Relaxed structures from a DFT study of P on N's site at the inversion domain boundary of the type IDB* on (10-10) in AlN (P63mc)

They can include metastable forms and reference structures, such as a clean host or a free molecule. Learned potentials proposed many of the starting structures, and made any amorphous part.

A guest at one site (Al168N167P), relaxed in r2SCAN:
336
Lattice="9.3213 0 0 0 9.9579 0 0 0 37.7299" pbc="T T T"
N 3.137 3.044 0.769
N 9.29 3.044 0.769
Al 0.009 4.952 0.848
Al 3.097 4.952 0.848
N 3.134 8.026 0.833
N 9.293 8.026 0.833
Al 3.135 9.906 0.826
Al 9.291 9.906 0.826
N 6.213 3.038 0.851
Al 6.213 4.934 0.859
N 6.213 8.021 0.851
Al 6.213 9.927 0.853
Al 1.553 2.352 1.482
N 1.553 0.479 1.692
N 1.553 5.633 1.704
Al 1.553 7.513 1.716
N 4.66 0.56 1.758
N 7.767 0.56 1.758
Al 4.653 2.463 1.757
Al 7.774 2.463 1.757
N 4.655 5.519 1.76
N 7.771 5.519 1.76
Al 4.665 7.421 1.751
Al 7.761 7.421 1.751
P 1.553 3.076 3.543
N 4.683 8.027 3.54
N 7.744 8.027 3.54
Al 4.686 9.907 3.548
Al 7.741 9.907 3.548
Al 1.553 0.028 3.557
N 4.708 3.048 3.567
N 7.718 3.048 3.567
Al 4.652 4.956 3.57
Al 7.775 4.956 3.57
Al 1.553 5.296 3.557
N 1.553 8.041 3.553
N 3.154 0.478 4.496
N 9.273 0.478 4.496
N 6.213 0.559 4.472
Al 6.213 2.457 4.469
N 6.213 5.532 4.467
N 3.147 5.636 4.487
N 9.28 5.636 4.487
Al 6.213 7.421 4.455
Al 3.135 7.514 4.473
Al 9.291 7.514 4.473
Al 3.316 2.35 4.593
Al 9.111 2.35 4.593
N 6.213 3.049 6.277
N 3.154 3.055 6.326
N 9.273 3.055 6.326
Al 6.213 4.944 6.269
Al 3.115 4.952 6.258
Al 9.312 4.952 6.258
N 3.108 8.033 6.29
N 6.213 8.029 6.254
N 9.319 8.033 6.29
Al 3.114 9.904 6.309
Al 6.213 9.919 6.275
Al 9.313 9.904 6.309
N 1.553 0.557 7.137
Al 1.553 2.478 7.131
N 1.553 5.508 7.13
N 4.665 5.524 7.142
N 7.761 5.524 7.142
Al 1.553 7.427 7.135
Al 4.666 7.438 7.138
Al 7.76 7.438 7.138
N 4.669 0.547 7.157
N 7.758 0.547 7.157
Al 4.686 2.47 7.191
Al 7.741 2.47 7.191
Al 1.553 0.647 9.02
Al 4.663 0.629 9.038
Al 7.763 0.629 9.038
N 1.553 2.564 9.019
Al 1.553 5.606 9.014
Al 4.661 5.617 9.021
Al 7.765 5.617 9.021
N 1.553 7.527 9.014
N 4.662 7.538 9.018
N 7.765 7.538 9.018
N 4.669 2.549 9.054
N 7.757 2.549 9.054
N 0.004 0.049 9.89
N 3.102 0.049 9.89
N 6.213 0.044 9.904
Al 0 3.141 9.887
Al 3.105 3.141 9.887
Al 6.213 3.144 9.911
N 3.107 5.029 9.887
N 6.213 5.032 9.894
N 9.319 5.029 9.887
Al 0.002 8.116 9.877
Al 3.104 8.116 9.877
Al 6.213 8.115 9.886
Al 0.001 0.65 11.686
Al 3.105 0.65 11.686
Al 6.213 0.65 11.694
N 0.001 2.547 11.685
N 3.105 2.547 11.685
N 6.213 2.546 11.7
Al -0.001 5.63 11.682
Al 3.106 5.63 11.682
Al 6.213 5.63 11.689
N -0.001 7.526 11.678
N 3.106 7.526 11.678
N 6.213 7.525 11.684
N 1.553 0.056 12.575
N 4.657 0.057 12.576
N 7.769 0.057 12.576
Al 1.553 3.136 12.577
Al 4.657 3.136 12.58
Al 7.77 3.136 12.58
N 1.553 5.037 12.573
N 4.658 5.037 12.575
N 7.768 5.037 12.575
Al 1.553 8.114 12.571
Al 4.658 8.114 12.573
Al 7.768 8.114 12.573
Al 1.553 0.648 14.368
Al 4.659 0.648 14.369
Al 7.768 0.648 14.369
N 1.553 2.547 14.369
N 4.658 2.547 14.372
N 7.768 2.547 14.372
Al 1.553 5.628 14.366
Al 4.659 5.628 14.367
Al 7.768 5.628 14.367
N 1.553 7.526 14.365
N 4.659 7.526 14.367
N 7.767 7.526 14.367
N 0 0.058 15.261
N 3.106 0.058 15.261
N 6.213 0.058 15.26
Al 0 3.138 15.263
Al 3.105 3.138 15.263
Al 6.213 3.138 15.262
N 0 5.037 15.26
N 3.106 5.037 15.26
N 6.213 5.037 15.259
Al 0 8.116 15.26
Al 3.106 8.116 15.26
Al 6.213 8.116 15.259
Al -0.001 0.649 17.052
Al 3.106 0.649 17.052
Al 6.213 0.649 17.052
N 0 2.548 17.054
N 3.106 2.548 17.054
N 6.213 2.548 17.053
Al -0.001 5.628 17.051
Al 3.106 5.628 17.051
Al 6.213 5.628 17.051
N -0.001 7.527 17.052
N 3.106 7.527 17.052
N 6.213 7.527 17.051
N 1.553 0.058 17.946
N 4.66 0.058 17.945
N 7.767 0.058 17.945
Al 1.553 3.139 17.947
Al 4.66 3.138 17.946
Al 7.767 3.138 17.946
N 1.553 5.038 17.945
N 4.66 5.038 17.945
N 7.767 5.038 17.945
Al 1.553 8.117 17.945
Al 4.66 8.117 17.945
Al 7.767 8.117 17.945
Al 1.553 0.649 19.737
Al 4.66 0.649 19.737
Al 7.767 0.649 19.737
N 1.553 2.548 19.738
N 4.66 2.548 19.737
N 7.767 2.548 19.737
Al 1.553 5.628 19.737
Al 4.66 5.628 19.736
Al 7.767 5.628 19.736
N 1.553 7.527 19.737
N 4.66 7.527 19.737
N 7.767 7.527 19.737
N 3.106 0.059 20.63
N 6.213 0.059 20.63
N 9.32 0.059 20.63
Al 3.106 3.139 20.63
Al 6.213 3.139 20.63
Al 9.32 3.139 20.63
N 3.106 5.038 20.63
N 6.213 5.038 20.63
N 9.32 5.038 20.63
Al 3.106 8.118 20.629
Al 6.213 8.118 20.629
Al 9.32 8.118 20.629
Al -0.001 0.649 22.423
Al 3.106 0.649 22.423
Al 6.213 0.649 22.423
N -0.001 2.549 22.422
N 3.106 2.549 22.422
N 6.213 2.549 22.422
Al -0.001 5.628 22.423
Al 3.106 5.628 22.423
Al 6.213 5.628 22.423
N -0.001 7.528 22.422
N 3.106 7.528 22.422
N 6.213 7.528 22.422
N 1.553 0.06 23.314
N 4.66 0.06 23.315
N 7.767 0.06 23.315
Al 1.553 3.142 23.309
Al 4.66 3.142 23.31
Al 7.767 3.142 23.31
N 1.553 5.039 23.314
N 4.66 5.039 23.314
N 7.767 5.039 23.314
Al 1.553 8.121 23.31
Al 4.66 8.121 23.31
Al 7.767 8.121 23.31
Al 1.553 0.653 25.113
Al 4.66 0.653 25.113
Al 7.767 0.653 25.113
N 1.553 2.542 25.103
N 4.66 2.542 25.103
N 7.767 2.542 25.103
Al 1.553 5.632 25.112
Al 4.66 5.632 25.113
Al 7.767 5.632 25.113
N 1.553 7.521 25.103
N 4.66 7.521 25.104
N 7.767 7.521 25.104
N -0.001 0.069 25.973
N 3.106 0.069 25.973
N 6.213 0.069 25.973
Al -0.001 3.129 25.968
Al 3.106 3.129 25.968
Al 6.213 3.129 25.968
N -0.001 5.049 25.973
N 3.106 5.049 25.973
N 6.213 5.049 25.973
Al -0.001 8.107 25.969
Al 3.106 8.107 25.969
Al 6.213 8.107 25.969
N 0 3.03 27.845
N 3.106 3.03 27.845
N 6.213 3.03 27.845
N 0 8.009 27.847
N 3.106 8.009 27.847
N 6.213 8.009 27.847
Al -0.001 4.95 27.851
Al 3.106 4.95 27.851
Al 6.213 4.95 27.851
Al 0 9.929 27.851
Al 3.106 9.929 27.851
Al 6.213 9.929 27.851
N 1.553 0.558 28.717
N 4.659 0.558 28.716
N 7.767 0.558 28.716
Al 1.553 2.447 28.706
Al 4.659 2.447 28.704
Al 7.767 2.447 28.704
N 1.553 5.537 28.718
N 4.66 5.537 28.716
N 7.767 5.537 28.716
Al 1.553 7.426 28.709
Al 4.659 7.426 28.708
Al 7.767 7.426 28.708
N 1.553 3.04 30.504
N 4.659 3.04 30.501
N 7.768 3.04 30.501
Al 1.553 4.937 30.512
Al 4.659 4.937 30.51
Al 7.767 4.937 30.51
N 1.553 8.019 30.508
N 4.659 8.019 30.506
N 7.768 8.019 30.506
Al 1.553 9.915 30.511
Al 4.659 9.915 30.51
Al 7.768 9.915 30.51
N 3.107 0.551 31.399
N 6.213 0.551 31.396
N 9.32 0.551 31.399
Al 3.107 2.452 31.394
Al 6.213 2.451 31.388
Al 9.32 2.452 31.394
N 3.107 5.53 31.401
N 6.213 5.531 31.398
N 9.32 5.53 31.401
Al -0.001 7.43 31.401
Al 3.106 7.43 31.401
Al 6.213 7.43 31.397
N 3.108 3.041 33.187
N 6.213 3.043 33.175
N 9.318 3.041 33.187
Al 3.107 4.941 33.194
Al 6.213 4.941 33.19
Al 9.319 4.941 33.194
N 3.106 8.019 33.195
N 6.213 8.019 33.19
N 9.32 8.019 33.195
Al 3.107 9.918 33.192
Al 6.213 9.917 33.187
Al 9.32 9.918 33.192
N 1.553 0.55 34.085
N 4.663 0.551 34.083
N 7.764 0.551 34.083
Al 1.553 2.45 34.074
Al 4.668 2.451 34.072
Al 7.759 2.451 34.071
N 1.553 5.531 34.087
N 4.662 5.531 34.087
N 7.765 5.532 34.087
Al 1.553 7.43 34.091
Al 4.662 7.43 34.087
Al 7.765 7.43 34.087
N 1.553 3.039 35.864
N 4.679 3.045 35.855
N 7.748 3.045 35.855
Al 1.553 4.942 35.881
Al 4.664 4.943 35.882
Al 7.762 4.943 35.882
N 1.553 8.02 35.886
N 4.664 8.019 35.88
N 7.762 8.019 35.88
Al 1.553 9.919 35.879
Al 4.666 9.917 35.875
Al 7.76 9.917 35.875
Al 3.131 2.455 36.725
Al 9.295 2.455 36.725
N 3.113 0.554 36.765
N 6.213 0.551 36.784
N 9.314 0.554 36.765
Al 6.213 2.454 36.782
N 3.109 5.531 36.775
N 6.213 5.53 36.791
N 9.318 5.531 36.775
Al 3.111 7.427 36.775
Al 6.213 7.43 36.786
Al 9.315 7.426 36.775

A guest at one site (Al168N167P), relaxed in r2SCAN:
336
Lattice="9.3213 0 0 0 9.9579 0 0 0 37.7299" pbc="T T T"
N 3.129 8.024 0.85
N 6.191 8.024 0.85
Al -0.001 0.024 0.864
N 3.156 3.045 0.876
N 6.164 3.045 0.876
P -0.001 3.073 0.85
Al 3.099 4.952 0.879
Al 6.221 4.952 0.879
Al -0.001 5.292 0.865
N -0.001 8.038 0.862
Al 3.133 9.903 0.855
Al 6.188 9.903 0.855
N 1.6 0.477 1.804
N 7.72 0.478 1.804
N 4.66 0.556 1.78
Al 4.66 2.456 1.783
N 4.66 5.529 1.778
N 1.594 5.633 1.797
N 7.726 5.633 1.797
Al 4.66 7.421 1.77
Al 1.582 7.512 1.787
Al 7.738 7.512 1.787
Al 1.762 2.351 1.905
Al 7.558 2.351 1.905
N 1.6 3.043 3.637
N 4.66 3.037 3.589
N 7.72 3.043 3.637
Al 4.66 4.945 3.576
Al 1.561 4.953 3.564
Al 7.759 4.953 3.564
N 1.555 8.024 3.6
N 4.66 8.019 3.567
N 7.765 8.024 3.6
Al 1.56 9.905 3.611
Al 4.66 9.919 3.578
Al 7.76 9.905 3.611
N -0.001 0.559 4.475
N 3.116 0.552 4.49
N 6.204 0.552 4.49
Al 3.131 2.449 4.524
Al 6.189 2.449 4.524
Al -0.001 2.457 4.466
N -0.001 5.519 4.464
N 3.112 5.53 4.48
N 6.208 5.53 4.48
Al -0.001 7.417 4.471
Al 3.112 7.423 4.473
Al 6.208 7.423 4.473
N -0.001 3.046 6.27
N 3.116 3.052 6.302
N 6.204 3.052 6.302
Al -0.001 4.934 6.269
Al 3.109 4.941 6.28
Al 6.212 4.941 6.28
N -0.001 8.027 6.265
N 3.109 8.026 6.269
N 6.211 8.026 6.269
Al -0.001 9.919 6.278
Al 3.111 9.913 6.288
Al 6.209 9.913 6.288
N 1.553 0.541 7.142
N 7.767 0.541 7.142
Al 1.551 2.463 7.142
Al 7.769 2.463 7.142
N 1.551 5.521 7.136
N 4.66 5.525 7.144
N 7.769 5.521 7.136
Al 1.552 7.44 7.133
Al 4.66 7.44 7.14
Al 7.768 7.44 7.133
N 4.66 0.541 7.154
Al 4.66 2.462 7.167
Al 1.553 0.638 9.022
Al 4.66 0.634 9.032
Al 7.768 0.638 9.022
N 1.552 2.557 9.02
N 4.66 2.553 9.037
N 7.768 2.557 9.02
Al 1.552 5.618 9.016
Al 4.66 5.619 9.022
Al 7.768 5.618 9.016
N 1.553 7.538 9.012
N 4.66 7.539 9.018
N 7.767 7.538 9.012
N -0.001 0.051 9.887
N 3.104 0.05 9.89
N 6.216 0.05 9.89
Al -0.001 3.142 9.88
Al 3.104 3.142 9.883
Al 6.216 3.142 9.883
N -0.001 5.032 9.884
N 3.105 5.032 9.885
N 6.215 5.032 9.885
Al -0.001 8.12 9.875
Al 3.105 8.12 9.878
Al 6.215 8.12 9.878
Al -0.001 0.652 11.681
Al 3.105 0.653 11.683
Al 6.215 0.653 11.683
N -0.001 2.549 11.678
N 3.105 2.549 11.68
N 6.215 2.549 11.68
Al -0.001 5.632 11.679
Al 3.106 5.631 11.68
Al 6.214 5.631 11.68
N -0.001 7.528 11.674
N 3.106 7.528 11.676
N 6.214 7.528 11.676
N 1.552 0.059 12.57
N 4.66 0.059 12.569
N 7.768 0.059 12.57
Al 1.552 3.138 12.57
Al 4.66 3.138 12.569
Al 7.768 3.138 12.57
N 1.552 5.039 12.569
N 4.66 5.038 12.568
N 7.768 5.039 12.569
Al 1.552 8.117 12.568
Al 4.66 8.117 12.567
Al 7.768 8.117 12.568
Al 1.553 0.65 14.362
Al 4.66 0.65 14.362
Al 7.768 0.65 14.362
N 1.553 2.549 14.363
N 4.66 2.549 14.362
N 7.768 2.549 14.363
Al 1.553 5.629 14.361
Al 4.66 5.629 14.36
Al 7.768 5.629 14.361
N 1.553 7.528 14.361
N 4.66 7.528 14.361
N 7.768 7.528 14.361
N 0 0.06 15.255
N 3.107 0.06 15.254
N 6.214 0.06 15.254
Al 0 3.14 15.256
Al 3.107 3.139 15.255
Al 6.214 3.14 15.255
N 0 5.039 15.254
N 3.107 5.039 15.253
N 6.214 5.039 15.253
Al 0 8.118 15.254
Al 3.107 8.118 15.254
Al 6.214 8.118 15.254
Al 0 0.65 17.046
Al 3.107 0.65 17.046
Al 6.214 0.65 17.046
N 0 2.549 17.047
N 3.107 2.549 17.046
N 6.214 2.549 17.046
Al 0 5.629 17.045
Al 3.107 5.629 17.045
Al 6.214 5.629 17.045
N 0 7.528 17.046
N 3.107 7.528 17.046
N 6.214 7.528 17.046
N 1.553 0.06 17.939
N 4.66 0.06 17.939
N 7.767 0.06 17.939
Al 1.553 3.14 17.939
Al 4.66 3.14 17.939
Al 7.767 3.14 17.939
N 1.553 5.039 17.939
N 4.66 5.039 17.938
N 7.767 5.039 17.939
Al 1.553 8.119 17.939
Al 4.66 8.119 17.939
Al 7.767 8.119 17.939
Al 1.553 0.65 19.73
Al 4.66 0.65 19.73
Al 7.767 0.65 19.73
N 1.553 2.55 19.731
N 4.66 2.55 19.731
N 7.767 2.55 19.731
Al 1.553 5.629 19.73
Al 4.66 5.629 19.73
Al 7.767 5.629 19.73
N 1.553 7.529 19.731
N 4.66 7.529 19.731
N 7.767 7.529 19.731
N 0 0.06 20.623
N 3.107 0.06 20.624
N 6.214 0.06 20.624
Al 0 3.14 20.623
Al 3.107 3.14 20.623
Al 6.214 3.14 20.623
N 0 5.039 20.623
N 3.107 5.039 20.623
N 6.214 5.039 20.623
Al 0 8.119 20.623
Al 3.107 8.119 20.623
Al 6.214 8.119 20.623
Al 0 0.649 22.416
Al 3.107 0.649 22.417
Al 6.214 0.649 22.417
N 0 2.55 22.415
N 3.107 2.55 22.415
N 6.214 2.55 22.415
Al 0 5.628 22.416
Al 3.107 5.628 22.416
Al 6.214 5.628 22.416
N 0 7.529 22.415
N 3.107 7.529 22.416
N 6.214 7.529 22.416
N 1.553 0.061 23.308
N 4.66 0.061 23.308
N 7.767 0.061 23.308
Al 1.553 3.143 23.303
Al 4.66 3.143 23.303
Al 7.768 3.143 23.303
N 1.553 5.04 23.308
N 4.66 5.04 23.308
N 7.768 5.04 23.308
Al 1.553 8.122 23.304
Al 4.66 8.122 23.304
Al 7.767 8.122 23.304
Al 1.553 0.653 25.107
Al 4.66 0.653 25.107
Al 7.768 0.653 25.107
N 1.553 2.543 25.096
N 4.66 2.543 25.096
N 7.768 2.543 25.096
Al 1.553 5.633 25.106
Al 4.66 5.633 25.106
Al 7.768 5.633 25.106
N 1.553 7.522 25.097
N 4.66 7.522 25.097
N 7.768 7.522 25.097
N 0 0.069 25.968
N 3.106 0.069 25.967
N 6.214 0.069 25.967
Al 0 3.13 25.961
Al 3.106 3.13 25.959
Al 6.214 3.13 25.959
N 0 5.049 25.968
N 3.106 5.05 25.966
N 6.214 5.05 25.966
Al 0 8.107 25.964
Al 3.106 8.107 25.963
Al 6.214 8.107 25.963
N -0.001 3.03 27.839
N 3.105 3.03 27.836
N 6.215 3.03 27.836
Al -0.001 4.95 27.847
Al 3.106 4.95 27.845
Al 6.214 4.95 27.845
N -0.001 8.009 27.843
N 3.106 8.009 27.841
N 6.214 8.009 27.841
Al -0.001 9.929 27.847
Al 3.106 9.928 27.845
Al 6.214 9.928 27.845
N 1.553 0.557 28.712
N 4.66 0.557 28.708
N 7.767 0.557 28.712
Al 1.553 2.446 28.698
Al 4.66 2.446 28.692
Al 7.767 2.446 28.698
N 1.553 5.536 28.713
N 4.66 5.537 28.709
N 7.767 5.536 28.713
Al 1.553 7.425 28.704
Al 4.66 7.425 28.701
Al 7.767 7.425 28.704
N 1.555 3.039 30.496
N 4.66 3.041 30.484
N 7.765 3.039 30.496
Al 1.554 4.937 30.508
Al 4.66 4.937 30.503
Al 7.766 4.937 30.508
N 1.553 8.018 30.504
N 4.66 8.018 30.499
N 7.767 8.018 30.504
Al 1.554 9.914 30.506
Al 4.66 9.913 30.501
Al 7.766 9.914 30.506
N -0.001 0.549 31.394
N 3.11 0.549 31.392
N 6.211 0.549 31.392
Al -0.001 2.45 31.382
Al 3.114 2.451 31.379
Al 6.206 2.451 31.379
N -0.001 5.53 31.396
N 3.109 5.53 31.396
N 6.212 5.53 31.396
Al -0.001 7.43 31.398
Al 3.108 7.429 31.395
Al 6.212 7.429 31.395
N -0.001 3.038 33.173
N 3.126 3.043 33.164
N 6.195 3.043 33.164
Al -0.001 4.94 33.19
Al 3.111 4.941 33.191
Al 6.209 4.941 33.191
N -0.001 8.018 33.195
N 3.111 8.017 33.189
N 6.209 8.017 33.189
Al -0.001 9.917 33.189
Al 3.113 9.915 33.185
Al 6.207 9.915 33.185
Al 1.578 2.453 34.033
Al 7.742 2.453 34.033
N 4.66 0.55 34.093
N 1.56 0.552 34.074
N 7.76 0.552 34.074
Al 4.66 2.453 34.09
N 1.556 5.529 34.084
N 4.66 5.528 34.1
N 7.764 5.529 34.084
Al 1.558 7.425 34.084
Al 4.66 7.428 34.095
Al 7.762 7.425 34.084
N 1.584 3.042 35.807
N 7.736 3.042 35.807
N 4.66 3.035 35.89
Al 1.543 4.95 35.887
Al 4.66 4.931 35.898
Al 7.777 4.95 35.887
N 1.58 8.023 35.872
N 4.66 8.019 35.89
N 7.74 8.023 35.872
Al 1.582 9.903 35.864
Al 4.66 9.924 35.892
Al 7.738 9.903 35.864
Al -0.001 2.35 36.52
N -0.001 0.477 36.73
N -0.001 5.631 36.743
N 3.106 0.558 36.797
N 6.214 0.558 36.797
Al 3.099 2.461 36.796
Al 6.221 2.461 36.796
N 3.102 5.517 36.8
N 6.218 5.517 36.8
Al 3.112 7.419 36.791
Al 6.208 7.419 36.791
Al -0.001 7.511 36.756

A guest at one site (Al168N167P), relaxed in r2SCAN:
336
Lattice="9.3213 0 0 0 9.9579 0 0 0 37.7299" pbc="T T T"
N 0 3.042 0.858
N 3.107 3.042 0.859
N 6.214 3.042 0.859
Al 0 4.941 0.859
Al 3.107 4.941 0.859
Al 6.214 4.941 0.859
N 0 8.021 0.859
N 3.107 8.021 0.859
N 6.214 8.021 0.859
Al 0 9.92 0.858
Al 3.107 9.92 0.859
Al 6.214 9.92 0.859
N 1.553 0.552 1.752
N 4.66 0.552 1.752
N 7.768 0.552 1.752
Al 1.553 2.451 1.751
Al 4.66 2.451 1.751
Al 7.768 2.451 1.751
N 1.553 5.531 1.752
N 4.66 5.531 1.752
N 7.768 5.531 1.752
Al 1.553 7.43 1.752
Al 4.66 7.43 1.752
Al 7.768 7.43 1.752
N 1.553 3.042 3.543
N 4.66 3.042 3.543
N 7.768 3.042 3.543
Al 1.553 4.942 3.545
Al 4.66 4.942 3.545
Al 7.768 4.942 3.545
N 1.553 8.021 3.544
N 4.66 8.021 3.544
N 7.768 8.021 3.544
Al 1.553 9.921 3.545
Al 4.66 9.921 3.545
Al 7.768 9.921 3.545
N 0 0.552 4.438
N 3.107 0.552 4.436
N 6.214 0.552 4.436
Al 0 2.449 4.431
Al 3.106 2.448 4.429
Al 6.215 2.448 4.429
N 0 5.531 4.438
N 3.107 5.531 4.437
N 6.214 5.531 4.437
Al 0 7.427 4.433
Al 3.106 7.427 4.432
Al 6.214 7.427 4.432
N 0 3.049 6.225
N 3.106 3.049 6.222
N 6.215 3.049 6.222
Al 0 4.939 6.237
Al 3.107 4.939 6.235
Al 6.214 4.939 6.235
N 0 8.028 6.227
N 3.106 8.027 6.226
N 6.215 8.027 6.226
Al 0 9.917 6.236
Al 3.106 9.916 6.234
Al 6.215 9.916 6.234
N 1.554 0.542 7.097
N 4.66 0.54 7.093
N 7.767 0.542 7.097
Al 1.554 2.461 7.088
Al 4.66 2.46 7.081
Al 7.767 2.461 7.088
N 1.554 5.522 7.098
N 4.66 5.523 7.094
N 7.767 5.523 7.098
Al 1.553 7.443 7.094
Al 4.66 7.443 7.09
Al 7.768 7.443 7.094
Al 1.554 0.642 8.977
Al 4.661 0.643 8.972
Al 7.767 0.642 8.977
N 1.555 2.563 8.965
N 4.661 2.562 8.953
N 7.766 2.563 8.965
Al 1.554 5.623 8.977
Al 4.661 5.624 8.972
Al 7.767 5.623 8.977
N 1.554 7.542 8.973
N 4.661 7.542 8.968
N 7.767 7.542 8.973
N 0 0.056 9.843
N 3.109 0.056 9.843
N 6.212 0.056 9.843
Al 0 3.148 9.82
Al 3.115 3.147 9.817
Al 6.206 3.147 9.817
N 0 5.037 9.841
N 3.11 5.037 9.84
N 6.211 5.037 9.84
Al 0 8.125 9.836
Al 3.109 8.126 9.833
Al 6.212 8.126 9.833
Al 0 0.656 11.639
Al 3.112 0.655 11.64
Al 6.209 0.655 11.64
N 0 2.556 11.616
N 3.126 2.55 11.607
N 6.195 2.55 11.607
Al 0 5.637 11.638
Al 3.114 5.639 11.634
Al 6.207 5.639 11.634
N 0 7.533 11.639
N 3.112 7.535 11.632
N 6.209 7.535 11.632
N 1.556 0.065 12.527
N 4.661 0.065 12.544
N 7.765 0.065 12.527
Al 1.579 3.139 12.475
Al 4.661 3.14 12.533
Al 7.742 3.139 12.475
N 1.56 5.041 12.518
N 4.661 5.044 12.537
N 7.761 5.041 12.518
Al 1.559 8.125 12.526
Al 4.661 8.122 12.537
Al 7.763 8.125 12.526
Al 1.544 0.644 14.331
Al 7.777 0.644 14.331
Al 4.661 0.663 14.342
N 1.585 2.552 14.251
N 4.661 2.558 14.333
N 7.737 2.552 14.251
Al 1.583 5.648 14.309
Al 4.661 5.627 14.336
Al 7.738 5.648 14.309
N 1.581 7.528 14.316
N 4.661 7.533 14.334
N 7.74 7.528 14.316
Al 0 3.243 14.962
N 3.103 0.076 15.244
N 6.218 0.076 15.244
Al 3.1 3.132 15.239
Al 6.221 3.132 15.239
N 3.107 5.036 15.24
N 6.214 5.036 15.24
N 0 5.117 15.174
Al 0 8.04 15.199
Al 3.113 8.132 15.234
Al 6.208 8.132 15.234
N 0 9.921 15.187
Al 0 0.302 17.038
P 0 2.521 17.023
N 3.156 2.548 17.049
N 6.165 2.548 17.049
Al 0 5.569 17.037
Al 3.133 5.648 17.029
Al 6.188 5.648 17.029
N 0 7.514 17.036
N 3.13 7.528 17.023
N 6.192 7.528 17.023
Al 3.1 0.642 17.052
Al 6.221 0.642 17.052
Al 4.661 8.13 17.944
N 4.661 0.065 17.952
Al 4.661 3.137 17.956
N 4.661 5.038 17.954
N 1.601 5.116 17.978
N 7.721 5.116 17.978
Al 1.582 8.04 17.961
Al 7.739 8.04 17.961
N 1.594 9.919 17.971
N 7.727 9.919 17.971
Al 1.763 3.241 18.079
Al 7.558 3.241 18.079
Al 1.562 0.641 19.737
Al 4.661 0.65 19.749
Al 7.759 0.641 19.737
N 4.661 7.532 19.741
N 1.6 2.551 19.811
N 4.661 2.557 19.762
N 7.721 2.551 19.811
Al 1.561 5.648 19.783
Al 4.661 5.633 19.75
Al 7.761 5.648 19.783
N 1.556 7.527 19.774
N 7.765 7.527 19.774
N 0 0.074 20.639
Al 0 3.134 20.645
N 0 5.035 20.648
N 3.112 0.063 20.654
N 6.209 0.063 20.654
Al 3.132 3.142 20.701
Al 6.189 3.142 20.701
N 3.116 5.041 20.664
N 6.205 5.041 20.664
Al 0 8.132 20.65
Al 3.113 8.126 20.652
Al 6.208 8.126 20.652
Al 3.109 0.648 22.45
Al 6.212 0.648 22.45
Al 0 0.655 22.439
N 0 2.554 22.446
Al 0 5.629 22.446
N 0 7.532 22.442
N 3.11 7.533 22.446
N 6.211 7.533 22.446
N 3.117 2.549 22.478
N 6.204 2.549 22.478
Al 3.111 5.634 22.455
Al 6.21 5.634 22.455
N 1.551 0.063 23.337
N 4.661 0.061 23.346
N 7.77 0.063 23.337
Al 1.552 3.145 23.341
Al 7.77 3.145 23.341
N 1.554 5.043 23.341
N 7.767 5.043 23.341
Al 1.553 8.125 23.333
Al 4.661 8.125 23.34
Al 7.768 8.125 23.333
Al 4.661 3.147 23.366
N 4.661 5.043 23.352
Al 1.552 0.655 25.137
Al 4.661 0.654 25.144
Al 7.769 0.655 25.137
N 1.552 2.545 25.135
N 7.769 2.545 25.135
Al 1.553 5.635 25.14
Al 4.661 5.637 25.148
Al 7.768 5.635 25.14
N 1.553 7.524 25.128
N 4.661 7.524 25.134
N 7.768 7.524 25.128
N 4.661 2.543 25.15
N 0 0.071 26
N 3.105 0.071 26.001
N 6.216 0.071 26.001
Al 0 3.131 26
Al 3.104 3.13 26.004
Al 6.217 3.13 26.004
N 0 5.052 26.002
N 3.105 5.051 26.005
N 6.216 5.051 26.005
Al 0 8.11 25.994
Al 3.106 8.11 25.996
Al 6.215 8.11 25.996
N 0 3.034 27.877
N 3.106 3.034 27.88
N 6.215 3.034 27.88
Al 0 4.954 27.881
Al 3.106 4.954 27.883
Al 6.215 4.954 27.883
N 0 8.012 27.873
N 3.107 8.012 27.875
N 6.215 8.012 27.875
Al 0 9.932 27.878
Al 3.106 9.932 27.88
Al 6.215 9.932 27.88
N 1.553 0.56 28.745
N 4.661 0.56 28.744
N 7.768 0.56 28.745
Al 1.553 2.449 28.739
Al 4.661 2.449 28.738
Al 7.769 2.449 28.739
N 1.553 5.54 28.747
N 4.661 5.54 28.746
N 7.768 5.54 28.747
Al 1.553 7.429 28.736
Al 4.661 7.429 28.736
Al 7.768 7.429 28.736
N 1.553 3.042 30.536
N 4.66 3.042 30.536
N 7.768 3.042 30.536
Al 1.553 4.939 30.54
Al 4.66 4.939 30.54
Al 7.768 4.939 30.54
N 1.553 8.021 30.534
N 4.66 8.021 30.534
N 7.768 8.021 30.534
Al 1.553 9.918 30.539
Al 4.66 9.918 30.539
Al 7.768 9.918 30.539
N 0 0.553 31.428
N 3.107 0.553 31.427
N 6.214 0.553 31.427
Al 0 2.453 31.428
Al 3.107 2.453 31.427
Al 6.214 2.453 31.427
N 0 5.532 31.428
N 3.107 5.532 31.428
N 6.214 5.532 31.428
Al 0 7.432 31.427
Al 3.107 7.432 31.426
Al 6.214 7.432 31.426
N 0 3.042 33.22
N 3.107 3.042 33.22
N 6.214 3.042 33.22
Al 0 4.941 33.22
Al 3.107 4.941 33.22
Al 6.214 4.941 33.22
N 0 8.021 33.22
N 3.107 8.021 33.219
N 6.214 8.021 33.219
Al 0 9.92 33.22
Al 3.107 9.92 33.219
Al 6.214 9.92 33.219
N 1.553 0.553 34.112
N 4.66 0.553 34.112
N 7.767 0.553 34.112
Al 1.553 2.452 34.113
Al 4.66 2.452 34.113
Al 7.767 2.452 34.113
N 1.553 5.532 34.112
N 4.66 5.532 34.112
N 7.767 5.532 34.112
Al 1.553 7.431 34.113
Al 4.66 7.431 34.112
Al 7.767 7.431 34.113
N 1.553 3.042 35.904
N 4.66 3.042 35.904
N 7.767 3.042 35.904
Al 1.553 4.941 35.904
Al 4.66 4.941 35.904
Al 7.767 4.941 35.904
N 1.553 8.021 35.904
N 4.66 8.021 35.904
N 7.767 8.021 35.904
Al 1.553 9.92 35.904
Al 4.66 9.92 35.904
Al 7.767 9.92 35.904
N 0 0.552 36.797
N 3.107 0.552 36.797
N 6.214 0.552 36.797
Al 0 2.451 36.797
Al 3.107 2.451 36.797
Al 6.214 2.451 36.797
N 0 5.531 36.797
N 3.107 5.531 36.797
N 6.214 5.531 36.797
Al 0 7.43 36.797
Al 3.107 7.43 36.798
Al 6.214 7.43 36.798
